Relaxed crystal structures

Cd3TeS2 (Cmc21), relaxed in r2SCAN+rVV10:
{"group": "Cmc2_1", "cell": {"a": 12.897, "b": 7.41, "c": 7}, "sites": [["Cd", "8b", 0.1795, 0.3456, 0.367], ["Cd", "4a", 0, 0.1939, 0.9084], ["Te", "4a", 0, 0.1749, 0.5064], ["S", "8b", 0.1713, 0.3372, 0.0041]]}
